Relaxed structures from a DFT study of these cases:
- a single Cu adatom on bare TiN(100)
- a 2-atom Cu cluster on bare TiN(100)
- a 3-atom Cu cluster on bare TiN(100)
- a 4-atom Cu cluster on bare TiN(100)
- a 5-atom Cu cluster on bare TiN(100)
- a 6-atom Cu cluster on bare TiN(100)

They can include metastable forms and reference structures, such as a clean host or a free molecule. Learned potentials proposed many of the starting structures, and made any amorphous part.

A slab (Cu5N52Ti52), relaxed in r2SCAN+rVV10 with the first 52 atoms held:
109
Lattice="10.77 0 0 0 10.77 0 0 0 24.9" pbc="T T F"
N 0 0 2
Ti 2.071 0.414 2
N 4.142 0.828 2
Ti 6.214 1.243 2
N 8.285 1.657 2
Ti 10.356 2.071 2
N 1.657 2.485 2
Ti 3.728 2.9 2
N 5.799 3.314 2
Ti 7.87 3.728 2
N 9.942 4.142 2
Ti 1.243 4.556 2
N 3.314 4.971 2
Ti 5.385 5.385 2
N 7.456 5.799 2
Ti 9.527 6.214 2
N 0.828 6.628 2
Ti 2.9 7.042 2
N 4.971 7.456 2
Ti 7.042 7.87 2
N 9.113 8.285 2
Ti 0.414 8.699 2
N 2.485 9.113 2
Ti 4.556 9.527 2
N 6.628 9.942 2
Ti 8.699 10.356 2
Ti 0 0 4.112
N 2.071 0.414 4.112
Ti 4.142 0.828 4.112
N 6.214 1.243 4.112
Ti 8.285 1.657 4.112
N 10.356 2.071 4.112
Ti 1.657 2.485 4.112
N 3.728 2.9 4.112
Ti 5.799 3.314 4.112
N 7.87 3.728 4.112
Ti 9.942 4.142 4.112
N 1.243 4.556 4.112
Ti 3.314 4.971 4.112
N 5.385 5.385 4.112
Ti 7.456 5.799 4.112
N 9.527 6.214 4.112
Ti 0.828 6.628 4.112
N 2.9 7.042 4.112
Ti 4.971 7.456 4.112
N 7.042 7.87 4.112
Ti 9.113 8.285 4.112
N 0.414 8.699 4.112
Ti 2.485 9.113 4.112
N 4.556 9.527 4.112
Ti 6.628 9.942 4.112
N 8.699 10.356 4.112
N 0.002 0 6.241
Ti 2.08 0.414 6.221
N 4.146 0.825 6.247
Ti 6.211 1.231 6.222
N 8.284 1.658 6.239
Ti 10.357 2.073 6.22
N 1.656 2.485 6.236
Ti 3.724 2.899 6.218
N 5.798 3.313 6.234
Ti 7.871 3.737 6.214
Ti 1.234 4.555 6.225
N 3.313 4.97 6.236
Ti 5.391 5.396 6.222
N 0.825 6.627 6.248
Ti 2.906 7.043 6.217
Ti 7.041 7.868 6.248
Ti 0.408 8.694 6.222
Ti 8.691 10.344 6.223
N 9.936 4.145 6.252
N 7.455 5.8 6.262
Ti 9.508 6.219 6.261
N 4.97 7.456 6.262
N 9.113 8.286 6.253
N 2.489 9.111 6.251
Ti 4.573 9.514 6.259
N 6.631 9.941 6.252
Ti -0.001 0.017 8.241
Ti 8.284 1.665 8.238
Ti 1.657 2.483 8.236
Ti 5.794 3.303 8.23
Ti 3.31 4.952 8.233
Ti 0.859 6.624 8.249
Ti 2.45 9.115 8.249
Ti 4.141 0.855 8.25
Ti 9.946 4.109 8.253
Ti 7.401 5.747 8.314
Ti 4.937 7.39 8.312
N 7.052 7.885 8.29
Ti 9.157 8.35 8.315
Ti 6.679 9.999 8.316
N 8.716 10.383 8.35
N 2.07 0.419 8.384
N 6.213 1.265 8.362
N 10.36 2.073 8.395
N 3.721 2.895 8.391
N 7.861 3.718 8.375
N 1.243 4.547 8.386
N 5.37 5.364 8.372
N 9.565 6.184 8.387
N 2.892 7.027 8.382
N 0.435 8.709 8.372
N 4.519 9.552 8.386
Cu 9.058 6.494 10.232
Cu 5.002 9.21 10.232
Cu 6.979 7.773 10.26
Cu 9.006 8.664 11.106
Cu 7.029 9.988 11.102

A slab (Cu5N52Ti52), relaxed in r2SCAN+rVV10 with the first 52 atoms held:
109
Lattice="10.77 0 0 0 10.77 0 0 0 24.9" pbc="T T F"
N 0 0 2
Ti 2.071 0.414 2
N 4.142 0.828 2
Ti 6.214 1.243 2
N 8.285 1.657 2
Ti 10.356 2.071 2
N 1.657 2.485 2
Ti 3.728 2.9 2
N 5.799 3.314 2
Ti 7.87 3.728 2
N 9.942 4.142 2
Ti 1.243 4.556 2
N 3.314 4.971 2
Ti 5.385 5.385 2
N 7.456 5.799 2
Ti 9.527 6.214 2
N 0.828 6.628 2
Ti 2.9 7.042 2
N 4.971 7.456 2
Ti 7.042 7.87 2
N 9.113 8.285 2
Ti 0.414 8.699 2
N 2.485 9.113 2
Ti 4.556 9.527 2
N 6.628 9.942 2
Ti 8.699 10.356 2
Ti 0 0 4.112
N 2.071 0.414 4.112
Ti 4.142 0.828 4.112
N 6.214 1.243 4.112
Ti 8.285 1.657 4.112
N 10.356 2.071 4.112
Ti 1.657 2.485 4.112
N 3.728 2.9 4.112
Ti 5.799 3.314 4.112
N 7.87 3.728 4.112
Ti 9.942 4.142 4.112
N 1.243 4.556 4.112
Ti 3.314 4.971 4.112
N 5.385 5.385 4.112
Ti 7.456 5.799 4.112
N 9.527 6.214 4.112
Ti 0.828 6.628 4.112
N 2.9 7.042 4.112
Ti 4.971 7.456 4.112
N 7.042 7.87 4.112
Ti 9.113 8.285 4.112
N 0.414 8.699 4.112
Ti 2.485 9.113 4.112
N 4.556 9.527 4.112
Ti 6.628 9.942 4.112
N 8.699 10.356 4.112
Ti 2.067 0.412 6.232
N 4.142 0.828 6.218
Ti 6.218 1.245 6.232
Ti 10.359 2.074 6.218
Ti 3.726 2.904 6.232
Ti 7.87 3.731 6.225
N 9.941 4.143 6.24
Ti 1.24 4.557 6.225
Ti 5.388 5.382 6.218
N 7.457 5.8 6.24
Ti 9.527 6.213 6.228
N 0.828 6.627 6.24
Ti 2.897 7.045 6.218
Ti 7.045 7.87 6.225
N 9.114 8.284 6.24
Ti 0.414 8.696 6.226
Ti 4.559 9.523 6.232
Ti 8.696 10.353 6.218
N 10.767 -0.001 6.255
N 8.287 1.658 6.255
N 1.656 2.487 6.263
N 5.801 3.315 6.263
N 3.313 4.973 6.255
N 4.972 7.454 6.255
N 2.483 9.112 6.263
N 6.629 9.94 6.263
Ti 4.142 0.829 8.213
Ti 9.934 4.15 8.242
Ti 7.464 5.807 8.242
Ti 0.82 6.62 8.242
Ti 9.121 8.277 8.242
N 2.046 0.409 8.326
N 6.238 1.248 8.326
Ti 8.309 1.664 8.262
Ti 1.619 2.511 8.31
N 3.723 2.924 8.326
Ti 5.825 3.352 8.31
Ti 3.306 4.995 8.262
Ti 4.978 7.431 8.262
Ti 2.459 9.075 8.31
N 4.562 9.503 8.326
Ti 6.665 9.916 8.31
Ti 10.745 10.762 8.262
N 10.35 2.077 8.386
N 7.878 3.736 8.385
N 1.235 4.564 8.385
N 5.391 5.391 8.386
N 9.527 6.213 8.392
N 2.894 7.036 8.386
N 7.05 7.863 8.385
N 0.407 8.691 8.385
N 8.705 10.35 8.386
Cu 2.401 0.48 10.243
Cu 5.884 1.177 10.243
Cu 3.794 2.57 10.243
Cu 4.491 9.857 10.243
Cu 4.143 0.829 11.753

A slab (Cu5N52Ti52), relaxed in RPBE with the first 52 atoms held:
109
Lattice="10.77 0 0 0 10.77 0 0 0 24.9" pbc="T T F"
N 0 0 2
Ti 2.071 0.414 2
N 4.142 0.828 2
Ti 6.214 1.243 2
N 8.285 1.657 2
Ti 10.356 2.071 2
N 1.657 2.485 2
Ti 3.728 2.9 2
N 5.799 3.314 2
Ti 7.87 3.728 2
N 9.942 4.142 2
Ti 1.243 4.556 2
N 3.314 4.971 2
Ti 5.385 5.385 2
N 7.456 5.799 2
Ti 9.527 6.214 2
N 0.828 6.628 2
Ti 2.9 7.042 2
N 4.971 7.456 2
Ti 7.042 7.87 2
N 9.113 8.285 2
Ti 0.414 8.699 2
N 2.485 9.113 2
Ti 4.556 9.527 2
N 6.628 9.942 2
Ti 8.699 10.356 2
Ti 0 0 4.112
N 2.071 0.414 4.112
Ti 4.142 0.828 4.112
N 6.214 1.243 4.112
Ti 8.285 1.657 4.112
N 10.356 2.071 4.112
Ti 1.657 2.485 4.112
N 3.728 2.9 4.112
Ti 5.799 3.314 4.112
N 7.87 3.728 4.112
Ti 9.942 4.142 4.112
N 1.243 4.556 4.112
Ti 3.314 4.971 4.112
N 5.385 5.385 4.112
Ti 7.456 5.799 4.112
N 9.527 6.214 4.112
Ti 0.828 6.628 4.112
N 2.9 7.042 4.112
Ti 4.971 7.456 4.112
N 7.042 7.87 4.112
Ti 9.113 8.285 4.112
N 0.414 8.699 4.112
Ti 2.485 9.113 4.112
N 4.556 9.527 4.112
Ti 6.628 9.942 4.112
N 8.699 10.356 4.112
Ti 2.07 0.413 6.269
N 4.144 0.83 6.274
Ti 6.221 1.246 6.276
N 8.283 1.659 6.3
Ti 10.346 2.074 6.268
N 1.658 2.485 6.282
Ti 3.732 2.899 6.256
N 5.801 3.315 6.298
Ti 7.871 3.732 6.289
N 9.941 4.141 6.285
Ti 1.238 4.561 6.291
N 3.316 4.973 6.288
Ti 5.4 5.387 6.27
N 7.458 5.801 6.314
Ti 9.517 6.207 6.295
N 0.825 6.626 6.3
Ti 2.898 7.045 6.267
N 4.97 7.458 6.277
Ti 7.043 7.87 6.266
N 9.111 8.287 6.291
Ti 0.413 8.692 6.269
N 2.484 9.114 6.275
Ti 4.556 9.531 6.27
N 6.627 9.943 6.276
Ti 8.694 10.365 6.267
N 10.768 10.769 6.28
Ti 0.002 0.004 8.309
Ti 4.145 0.824 8.3
Ti 1.678 2.457 8.314
Ti 5.77 3.299 8.338
Ti 9.955 4.068 8.342
Ti 3.342 4.982 8.317
Ti 4.959 7.468 8.304
Ti 9.107 8.328 8.32
Ti 2.49 9.125 8.304
Ti 6.617 9.94 8.306
Ti 8.28 1.616 8.404
N 10.369 2.056 8.426
N 7.871 3.708 8.401
Ti 7.416 5.841 8.41
N 9.534 6.256 8.45
Ti 0.846 6.67 8.35
N 2.073 0.41 8.478
N 6.195 1.234 8.453
N 3.734 2.894 8.47
N 1.278 4.545 8.466
N 5.372 5.396 8.467
N 2.906 7.055 8.471
N 7.033 7.881 8.47
N 0.417 8.707 8.475
N 4.554 9.531 8.478
N 8.696 10.349 8.482
Cu 7.803 3.939 10.384
Cu 0.903 4.689 10.428
Cu 9.436 5.819 10.409
Cu 8.386 1.802 11.325
Cu 9.829 3.772 11.658

A slab (Cu5N52Ti52), relaxed in PBEsol with the first 52 atoms held:
109
Lattice="10.77 0 0 0 10.77 0 0 0 24.9" pbc="T T F"
N 0 0 2
Ti 2.071 0.414 2
N 4.142 0.828 2
Ti 6.214 1.243 2
N 8.285 1.657 2
Ti 10.356 2.071 2
N 1.657 2.485 2
Ti 3.728 2.9 2
N 5.799 3.314 2
Ti 7.87 3.728 2
N 9.942 4.142 2
Ti 1.243 4.556 2
N 3.314 4.971 2
Ti 5.385 5.385 2
N 7.456 5.799 2
Ti 9.527 6.214 2
N 0.828 6.628 2
Ti 2.9 7.042 2
N 4.971 7.456 2
Ti 7.042 7.87 2
N 9.113 8.285 2
Ti 0.414 8.699 2
N 2.485 9.113 2
Ti 4.556 9.527 2
N 6.628 9.942 2
Ti 8.699 10.356 2
Ti 0 0 4.112
N 2.071 0.414 4.112
Ti 4.142 0.828 4.112
N 6.214 1.243 4.112
Ti 8.285 1.657 4.112
N 10.356 2.071 4.112
Ti 1.657 2.485 4.112
N 3.728 2.9 4.112
Ti 5.799 3.314 4.112
N 7.87 3.728 4.112
Ti 9.942 4.142 4.112
N 1.243 4.556 4.112
Ti 3.314 4.971 4.112
N 5.385 5.385 4.112
Ti 7.456 5.799 4.112
N 9.527 6.214 4.112
Ti 0.828 6.628 4.112
N 2.9 7.042 4.112
Ti 4.971 7.456 4.112
N 7.042 7.87 4.112
Ti 9.113 8.285 4.112
N 0.414 8.699 4.112
Ti 2.485 9.113 4.112
N 4.556 9.527 4.112
Ti 6.628 9.942 4.112
N 8.699 10.356 4.112
Ti 2.07 0.411 6.201
N 4.144 0.83 6.217
Ti 6.223 1.247 6.208
N 8.282 1.657 6.234
Ti 10.345 2.07 6.199
N 1.658 2.483 6.225
Ti 3.732 2.898 6.193
N 5.8 3.315 6.238
Ti 7.87 3.732 6.219
N 9.941 4.137 6.224
Ti 1.237 4.563 6.224
N 3.317 4.973 6.23
Ti 5.4 5.386 6.202
N 7.457 5.803 6.248
Ti 9.518 6.205 6.233
N 0.826 6.627 6.239
Ti 2.898 7.045 6.202
N 4.97 7.459 6.219
Ti 7.043 7.873 6.199
N 9.111 8.287 6.233
Ti 0.413 8.692 6.201
N 2.485 9.114 6.218
Ti 4.556 9.532 6.204
N 6.627 9.944 6.22
Ti 8.693 10.366 6.2
N 10.768 10.768 6.223
Ti 0.001 0.006 8.207
Ti 4.146 0.824 8.198
Ti 1.678 2.453 8.213
Ti 5.771 3.298 8.234
Ti 9.954 4.043 8.236
Ti 3.346 4.982 8.213
Ti 0.847 6.679 8.243
Ti 4.958 7.468 8.201
Ti 9.107 8.331 8.216
Ti 2.492 9.126 8.2
Ti 6.617 9.942 8.205
N 6.192 1.233 8.338
Ti 8.28 1.613 8.29
N 10.372 2.049 8.309
N 7.869 3.703 8.266
N 1.288 4.543 8.322
N 5.372 5.398 8.348
Ti 7.411 5.85 8.284
N 9.53 6.266 8.33
N 2.075 0.409 8.357
N 3.735 2.893 8.352
N 2.907 7.057 8.352
N 7.032 7.882 8.352
N 0.418 8.708 8.356
N 4.554 9.532 8.357
N 8.696 10.348 8.362
Cu 7.813 3.959 10.16
Cu 0.885 4.673 10.183
Cu 9.469 5.76 10.187
Cu 8.36 1.835 10.986
Cu 9.841 3.687 11.275

A slab (Cu5N52Ti52), relaxed in RPBE with the first 52 atoms held:
109
Lattice="10.77 0 0 0 10.77 0 0 0 24.9" pbc="T T F"
N 0 0 2
Ti 2.071 0.414 2
N 4.142 0.828 2
Ti 6.214 1.243 2
N 8.285 1.657 2
Ti 10.356 2.071 2
N 1.657 2.485 2
Ti 3.728 2.9 2
N 5.799 3.314 2
Ti 7.87 3.728 2
N 9.942 4.142 2
Ti 1.243 4.556 2
N 3.314 4.971 2
Ti 5.385 5.385 2
N 7.456 5.799 2
Ti 9.527 6.214 2
N 0.828 6.628 2
Ti 2.9 7.042 2
N 4.971 7.456 2
Ti 7.042 7.87 2
N 9.113 8.285 2
Ti 0.414 8.699 2
N 2.485 9.113 2
Ti 4.556 9.527 2
N 6.628 9.942 2
Ti 8.699 10.356 2
Ti 0 0 4.112
N 2.071 0.414 4.112
Ti 4.142 0.828 4.112
N 6.214 1.243 4.112
Ti 8.285 1.657 4.112
N 10.356 2.071 4.112
Ti 1.657 2.485 4.112
N 3.728 2.9 4.112
Ti 5.799 3.314 4.112
N 7.87 3.728 4.112
Ti 9.942 4.142 4.112
N 1.243 4.556 4.112
Ti 3.314 4.971 4.112
N 5.385 5.385 4.112
Ti 7.456 5.799 4.112
N 9.527 6.214 4.112
Ti 0.828 6.628 4.112
N 2.9 7.042 4.112
Ti 4.971 7.456 4.112
N 7.042 7.87 4.112
Ti 9.113 8.285 4.112
N 0.414 8.699 4.112
Ti 2.485 9.113 4.112
N 4.556 9.527 4.112
Ti 6.628 9.942 4.112
N 8.699 10.356 4.112
N 10.768 -0.001 6.295
Ti 2.068 0.412 6.278
N 4.142 0.828 6.263
Ti 6.216 1.245 6.278
N 8.287 1.658 6.294
Ti 10.36 2.074 6.265
N 1.657 2.486 6.3
Ti 3.726 2.903 6.278
N 5.8 3.314 6.3
Ti 7.87 3.731 6.273
N 9.941 4.143 6.277
Ti 1.24 4.556 6.273
N 3.313 4.973 6.295
Ti 5.388 5.381 6.265
N 7.457 5.8 6.277
Ti 9.527 6.213 6.276
N 0.828 6.627 6.277
Ti 2.897 7.046 6.265
N 4.972 7.454 6.295
Ti 7.045 7.871 6.273
N 9.114 8.284 6.277
Ti 0.415 8.696 6.273
N 2.485 9.113 6.3
Ti 4.559 9.524 6.278
N 6.628 9.941 6.3
Ti 8.695 10.353 6.265
Ti 4.142 0.828 8.29
Ti 8.309 1.665 8.33
Ti 9.935 4.151 8.308
Ti 3.305 4.995 8.331
Ti 7.465 5.806 8.308
Ti 0.82 6.621 8.308
Ti 4.979 7.432 8.33
Ti 9.119 8.276 8.308
Ti 10.745 10.762 8.331
N 2.052 0.41 8.429
N 6.233 1.247 8.429
Ti 1.623 2.508 8.373
N 3.724 2.919 8.429
Ti 5.822 3.348 8.373
Ti 2.462 9.079 8.373
N 4.561 9.508 8.429
Ti 6.662 9.918 8.373
N 10.35 2.076 8.476
N 7.879 3.736 8.474
N 1.235 4.565 8.473
N 5.39 5.391 8.476
N 9.527 6.213 8.481
N 2.895 7.036 8.476
N 7.05 7.862 8.474
N 0.406 8.691 8.474
N 8.705 10.351 8.476
Cu 2.362 0.472 10.426
Cu 5.923 1.185 10.426
Cu 3.786 2.609 10.425
Cu 4.499 9.819 10.426
Cu 4.142 0.829 11.995

A slab (Cu5N52Ti52), relaxed in PBEsol with the first 52 atoms held:
109
Lattice="10.77 0 0 0 10.77 0 0 0 24.9" pbc="T T F"
N 0 0 2
Ti 2.071 0.414 2
N 4.142 0.828 2
Ti 6.214 1.243 2
N 8.285 1.657 2
Ti 10.356 2.071 2
N 1.657 2.485 2
Ti 3.728 2.9 2
N 5.799 3.314 2
Ti 7.87 3.728 2
N 9.942 4.142 2
Ti 1.243 4.556 2
N 3.314 4.971 2
Ti 5.385 5.385 2
N 7.456 5.799 2
Ti 9.527 6.214 2
N 0.828 6.628 2
Ti 2.9 7.042 2
N 4.971 7.456 2
Ti 7.042 7.87 2
N 9.113 8.285 2
Ti 0.414 8.699 2
N 2.485 9.113 2
Ti 4.556 9.527 2
N 6.628 9.942 2
Ti 8.699 10.356 2
Ti 0 0 4.112
N 2.071 0.414 4.112
Ti 4.142 0.828 4.112
N 6.214 1.243 4.112
Ti 8.285 1.657 4.112
N 10.356 2.071 4.112
Ti 1.657 2.485 4.112
N 3.728 2.9 4.112
Ti 5.799 3.314 4.112
N 7.87 3.728 4.112
Ti 9.942 4.142 4.112
N 1.243 4.556 4.112
Ti 3.314 4.971 4.112
N 5.385 5.385 4.112
Ti 7.456 5.799 4.112
N 9.527 6.214 4.112
Ti 0.828 6.628 4.112
N 2.9 7.042 4.112
Ti 4.971 7.456 4.112
N 7.042 7.87 4.112
Ti 9.113 8.285 4.112
N 0.414 8.699 4.112
Ti 2.485 9.113 4.112
N 4.556 9.527 4.112
Ti 6.628 9.942 4.112
N 8.699 10.356 4.112
N 10.767 -0.001 6.235
Ti 2.065 0.412 6.213
N 4.142 0.829 6.199
Ti 6.22 1.245 6.213
N 8.288 1.658 6.235
Ti 10.359 2.074 6.198
N 1.655 2.488 6.239
Ti 3.726 2.906 6.213
N 5.802 3.315 6.239
Ti 7.871 3.731 6.205
N 9.941 4.143 6.22
Ti 1.24 4.557 6.205
N 3.313 4.974 6.235
Ti 5.388 5.382 6.199
N 7.457 5.8 6.22
Ti 9.527 6.213 6.207
N 0.828 6.627 6.22
Ti 2.897 7.045 6.198
N 4.972 7.453 6.235
Ti 7.045 7.87 6.205
N 9.114 8.284 6.22
Ti 0.414 8.696 6.205
N 2.483 9.112 6.239
Ti 4.559 9.521 6.212
N 6.629 9.939 6.239
Ti 8.695 10.353 6.198
Ti 4.142 0.828 8.174
Ti 8.311 1.665 8.224
Ti 9.935 4.151 8.204
Ti 3.306 4.997 8.224
Ti 7.465 5.806 8.204
Ti 0.82 6.621 8.204
Ti 4.979 7.43 8.224
Ti 9.12 8.276 8.204
Ti 10.743 10.762 8.224
N 2.045 0.409 8.303
N 6.24 1.248 8.303
Ti 1.618 2.512 8.26
N 3.723 2.926 8.303
Ti 5.826 3.352 8.26
Ti 2.459 9.075 8.26
N 4.562 9.501 8.302
Ti 6.666 9.915 8.26
N 10.35 2.077 8.357
N 7.879 3.736 8.355
N 1.235 4.566 8.355
N 5.391 5.391 8.357
N 9.527 6.213 8.358
N 2.894 7.036 8.357
N 7.05 7.861 8.355
N 0.405 8.691 8.355
N 8.705 10.35 8.357
Cu 2.403 0.481 10.196
Cu 5.882 1.177 10.196
Cu 3.794 2.569 10.196
Cu 4.49 9.859 10.196
Cu 4.142 0.829 11.712

A slab (Cu6N52Ti52), relaxed in r2SCAN+rVV10 with the first 52 atoms held:
110
Lattice="10.77 0 0 0 10.77 0 0 0 24.9" pbc="T T F"
N 0 0 2
Ti 2.071 0.414 2
N 4.142 0.828 2
Ti 6.214 1.243 2
N 8.285 1.657 2
Ti 10.356 2.071 2
N 1.657 2.485 2
Ti 3.728 2.9 2
N 5.799 3.314 2
Ti 7.87 3.728 2
N 9.942 4.142 2
Ti 1.243 4.556 2
N 3.314 4.971 2
Ti 5.385 5.385 2
N 7.456 5.799 2
Ti 9.527 6.214 2
N 0.828 6.628 2
Ti 2.9 7.042 2
N 4.971 7.456 2
Ti 7.042 7.87 2
N 9.113 8.285 2
Ti 0.414 8.699 2
N 2.485 9.113 2
Ti 4.556 9.527 2
N 6.628 9.942 2
Ti 8.699 10.356 2
Ti 0 0 4.112
N 2.071 0.414 4.112
Ti 4.142 0.828 4.112
N 6.214 1.243 4.112
Ti 8.285 1.657 4.112
N 10.356 2.071 4.112
Ti 1.657 2.485 4.112
N 3.728 2.9 4.112
Ti 5.799 3.314 4.112
N 7.87 3.728 4.112
Ti 9.942 4.142 4.112
N 1.243 4.556 4.112
Ti 3.314 4.971 4.112
N 5.385 5.385 4.112
Ti 7.456 5.799 4.112
N 9.527 6.214 4.112
Ti 0.828 6.628 4.112
N 2.9 7.042 4.112
Ti 4.971 7.456 4.112
N 7.042 7.87 4.112
Ti 9.113 8.285 4.112
N 0.414 8.699 4.112
Ti 2.485 9.113 4.112
N 4.556 9.527 4.112
Ti 6.628 9.942 4.112
N 8.699 10.356 4.112
Ti 6.206 1.236 6.223
N 8.285 1.656 6.236
Ti 10.365 2.068 6.22
N 5.8 3.312 6.246
Ti 7.874 3.728 6.215
N 9.941 4.143 6.232
Ti 1.244 4.555 6.217
Ti 5.384 5.386 6.218
N 7.457 5.799 6.233
Ti 9.523 6.214 6.215
N 0.828 6.629 6.245
Ti 7.033 7.873 6.22
N 9.113 8.286 6.236
Ti 0.421 8.706 6.223
Ti 8.699 10.356 6.205
N 10.769 0.002 6.261
Ti 2.078 0.417 6.25
N 4.145 0.826 6.261
N 1.658 2.487 6.259
Ti 3.72 2.893 6.251
N 3.314 4.971 6.272
Ti 2.908 7.049 6.251
N 4.97 7.455 6.259
N 2.483 9.116 6.261
Ti 4.549 9.524 6.25
N 6.629 9.94 6.261
Ti 8.284 1.664 8.234
Ti 5.837 3.326 8.247
Ti 9.924 4.148 8.232
Ti 7.473 5.794 8.232
Ti 0.791 6.615 8.246
Ti 9.114 8.277 8.235
N 2.059 0.408 8.306
Ti 4.227 0.811 8.325
Ti 1.58 2.518 8.305
Ti 3.314 4.971 8.287
Ti 5.047 7.424 8.305
Ti 2.4 9.13 8.324
N 4.569 9.533 8.306
Ti 6.682 9.945 8.283
Ti 10.715 10.767 8.284
N 6.24 1.248 8.354
N 10.339 2.084 8.37
N 3.766 2.941 8.38
N 7.876 3.729 8.39
N 1.22 4.558 8.369
N 5.408 5.383 8.369
N 9.522 6.213 8.39
N 2.862 7 8.38
N 7.059 7.858 8.37
N 0.388 8.693 8.355
N 8.699 10.356 8.397
Cu 2.044 0.584 10.218
Cu 3.429 2.553 10.244
Cu 3.197 7.389 10.244
Cu 4.582 9.358 10.217
Cu 4.073 0.565 11.365
Cu 2.555 9.378 11.367

A slab (Cu6N52Ti52), relaxed in r2SCAN+rVV10 with the first 52 atoms held:
110
Lattice="10.77 0 0 0 10.77 0 0 0 24.9" pbc="T T F"
N 0 0 2
Ti 2.071 0.414 2
N 4.142 0.828 2
Ti 6.214 1.243 2
N 8.285 1.657 2
Ti 10.356 2.071 2
N 1.657 2.485 2
Ti 3.728 2.9 2
N 5.799 3.314 2
Ti 7.87 3.728 2
N 9.942 4.142 2
Ti 1.243 4.556 2
N 3.314 4.971 2
Ti 5.385 5.385 2
N 7.456 5.799 2
Ti 9.527 6.214 2
N 0.828 6.628 2
Ti 2.9 7.042 2
N 4.971 7.456 2
Ti 7.042 7.87 2
N 9.113 8.285 2
Ti 0.414 8.699 2
N 2.485 9.113 2
Ti 4.556 9.527 2
N 6.628 9.942 2
Ti 8.699 10.356 2
Ti 0 0 4.112
N 2.071 0.414 4.112
Ti 4.142 0.828 4.112
N 6.214 1.243 4.112
Ti 8.285 1.657 4.112
N 10.356 2.071 4.112
Ti 1.657 2.485 4.112
N 3.728 2.9 4.112
Ti 5.799 3.314 4.112
N 7.87 3.728 4.112
Ti 9.942 4.142 4.112
N 1.243 4.556 4.112
Ti 3.314 4.971 4.112
N 5.385 5.385 4.112
Ti 7.456 5.799 4.112
N 9.527 6.214 4.112
Ti 0.828 6.628 4.112
N 2.9 7.042 4.112
Ti 4.971 7.456 4.112
N 7.042 7.87 4.112
Ti 9.113 8.285 4.112
N 0.414 8.699 4.112
Ti 2.485 9.113 4.112
N 4.556 9.527 4.112
Ti 6.628 9.942 4.112
N 8.699 10.356 4.112
Ti 2.074 0.414 6.238
N 4.142 0.827 6.222
Ti 6.211 1.239 6.246
Ti 10.364 2.071 6.219
Ti 3.724 2.896 6.246
Ti 7.871 3.732 6.221
N 9.94 4.144 6.237
Ti 1.238 4.559 6.218
Ti 5.388 5.384 6.213
N 7.456 5.802 6.239
Ti 9.525 6.216 6.224
N 0.827 6.629 6.239
Ti 2.898 7.049 6.22
Ti 7.041 7.873 6.225
N 9.115 8.285 6.238
Ti 0.419 8.699 6.227
Ti 4.557 9.53 6.237
Ti 8.7 10.353 6.209
N 8.287 1.657 6.252
N 1.656 2.489 6.264
N 5.8 3.314 6.271
N 3.313 4.973 6.252
N 4.971 7.456 6.257
N 2.483 9.111 6.262
N 6.631 9.94 6.264
N 0.001 10.769 6.257
Ti 4.131 0.811 8.226
Ti 9.929 4.153 8.237
Ti 7.464 5.81 8.24
Ti 0.82 6.619 8.24
Ti 9.125 8.273 8.238
N 2.062 0.397 8.309
N 6.257 1.252 8.345
Ti 8.315 1.668 8.252
Ti 1.609 2.531 8.314
N 3.719 2.941 8.344
Ti 5.828 3.354 8.306
Ti 3.308 5.002 8.252
Ti 4.978 7.43 8.269
Ti 2.453 9.064 8.329
N 4.546 9.511 8.309
Ti 6.688 9.914 8.312
Ti 10.744 10.76 8.268
N 10.349 2.082 8.38
N 7.878 3.737 8.387
N 1.232 4.565 8.384
N 5.391 5.393 8.39
N 9.526 6.213 8.39
N 2.892 7.03 8.381
N 7.054 7.861 8.377
N 0.4 8.686 8.377
N 8.709 10.35 8.387
Cu 2.181 0.607 10.215
Cu 5.829 1.119 10.236
Cu 3.76 2.498 10.236
Cu 4.693 9.703 10.216
Cu 2.662 9.377 11.333
Cu 4.014 0.636 11.665
